Relaxed surfaces of Hf2S (P63/mmc)

Miller indices refer to the conventional cell with roughly a = 3.3 Å, c = 11.7 Å. A slab's termination, or an adsorbate's site, needn't be the most stable one. Unless it was free, the lattice is the bulk crystal's, which may come from another functional.

A (0001) slab (8 Hf and 4 S atoms), relaxed in PBEsol:
12
Lattice="3.3463 0 0 0 5.7959 0 0 0 26.6648" pbc="T T F"
S 0 5.696 7.66
Hf 1.673 0.998 9.185
Hf 0 3.857 9.288
Hf 0 1.938 11.576
Hf 1.673 4.873 11.582
S 1.673 2.924 13.313
S 0 0.026 13.352
Hf 0 1.975 15.083
Hf 1.673 4.836 15.089
Hf 1.673 0.96 17.377
Hf 0 3.896 17.48
S 1.673 2.798 19.005

A (0001) slab (4 Hf and 2 S atoms), relaxed in PBEsol with the first 2 atoms held:
6
Lattice="3.3463 0 0 -1.6731 2.898 0 0 0 24.9305" pbc="T T F"
Hf 0 1.932 11.598
S 0 0 13.332
S 0 0 7.607
Hf 1.673 0.966 9.138
Hf 0 1.932 15.087
Hf 1.673 0.966 17.394

A (10-10) slab (20 Hf and 10 S atoms), relaxed in PBEsol:
30
Lattice="3.3463 0 0 0 11.6648 0 0 0 29.4898" pbc="T T F"
S 0 2.916 7.441
Hf 1.673 1.262 8.534
Hf 1.673 4.571 8.534
Hf 0 6.939 9.475
Hf 0 10.558 9.475
S 1.673 8.749 10.329
S 1.673 2.916 10.453
Hf 0 1.185 11.418
Hf 0 4.647 11.418
Hf 1.673 7.041 12.326
Hf 1.673 10.457 12.326
S 0 2.916 13.331
S 0 8.749 13.283
Hf 1.673 1.183 14.288
Hf 1.673 4.649 14.288
Hf 0 7.016 15.201
Hf 0 10.482 15.201
S 1.673 2.916 16.207
S 1.673 8.749 16.159
Hf 0 1.208 17.164
Hf 0 4.624 17.164
Hf 1.673 7.017 18.071
Hf 1.673 10.48 18.071
S 0 8.749 19.037
S 0 2.916 19.161
Hf 1.673 1.107 20.015
Hf 1.673 4.726 20.015
Hf 0 7.094 20.956
Hf 0 10.403 20.956
S 1.673 8.749 22.048

A (10-11) slab (20 Hf and 10 S atoms), relaxed in PBEsol with the first 13 atoms held:
30
Lattice="3.3463 0 0 1.6731 12.0194 0 0 0 29.1129" pbc="T T F"
S 1.673 7.792 11.719
S 3.346 1.433 13.125
Hf 1.673 5.643 13.176
Hf 3.346 11.536 13.644
Hf 1.673 9.009 14.012
Hf 1.673 2.883 14.481
S 3.346 7.093 14.531
S 1.673 0.734 15.937
Hf 3.346 4.944 15.988
Hf 1.673 10.837 16.457
Hf 3.346 8.31 16.824
Hf 3.346 2.184 17.293
S 1.673 6.394 17.344
S 3.346 2.797 7.432
Hf 1.673 0.935 8.119
Hf 1.673 10.407 8.499
S 3.346 8.523 8.825
Hf 1.673 4.168 8.883
Hf 3.346 6.342 10.264
S 1.673 2.119 10.361
Hf 3.346 0.202 10.883
Hf 3.346 9.694 11.183
Hf 3.346 3.59 11.691
S 3.346 0.01 18.739
Hf 1.673 4.289 18.822
Hf 3.346 10.094 19.263
Hf 1.673 7.583 19.581
Hf 1.673 1.506 20.041
S 3.346 5.694 20.316
Hf 3.346 3.439 21.456

A (20-21) slab (32 Hf and 16 S atoms), relaxed in PBEsol with the first 22 atoms held:
48
Lattice="3.3463 0 0 1.6731 23.509 0 0 0 27.4879" pbc="T T F"
Hf 3.346 12.272 11.386
S 1.673 19.901 11.36
Hf 1.673 6.365 11.626
Hf 3.346 15.715 11.814
S 3.346 2.179 12.079
Hf 1.673 9.808 12.053
Hf 1.673 0.339 12.824
S 3.346 7.967 12.798
Hf 1.673 17.941 13.064
Hf 1.673 3.782 13.252
S 3.346 13.755 13.517
Hf 1.673 21.383 13.491
S 3.346 19.543 14.236
Hf 1.673 11.915 14.262
Hf 3.346 6.008 14.502
Hf 1.673 15.357 14.69
Hf 3.346 9.45 14.929
S 1.673 1.822 14.955
S 1.673 7.61 15.674
Hf 1.673 23.491 15.7
Hf 3.346 17.584 15.94
Hf 3.346 3.424 16.128
Hf 1.673 4.613 7.639
S 3.346 14.493 7.683
Hf 1.673 12.702 8.548
Hf 3.346 6.692 8.825
Hf 1.673 16.009 8.968
S 1.673 2.517 9.054
Hf 3.346 10.228 9.192
S 1.673 8.353 9.916
Hf 3.346 0.724 9.999
Hf 3.346 18.255 10.211
Hf 3.346 4.087 10.371
Hf 3.346 21.773 10.637
S 1.673 14.113 10.652
Hf 3.346 21.03 16.306
S 1.673 13.396 16.441
Hf 3.346 11.502 17.107
S 1.673 19.199 17.078
Hf 1.673 5.713 17.34
Hf 3.346 15.069 17.555
Hf 1.673 9.018 17.774
S 3.346 1.451 17.884
Hf 3.346 23.132 18.444
S 3.346 7.231 18.635
Hf 1.673 17.326 18.787
Hf 1.673 20.654 19.15
S 3.346 18.873 20.038
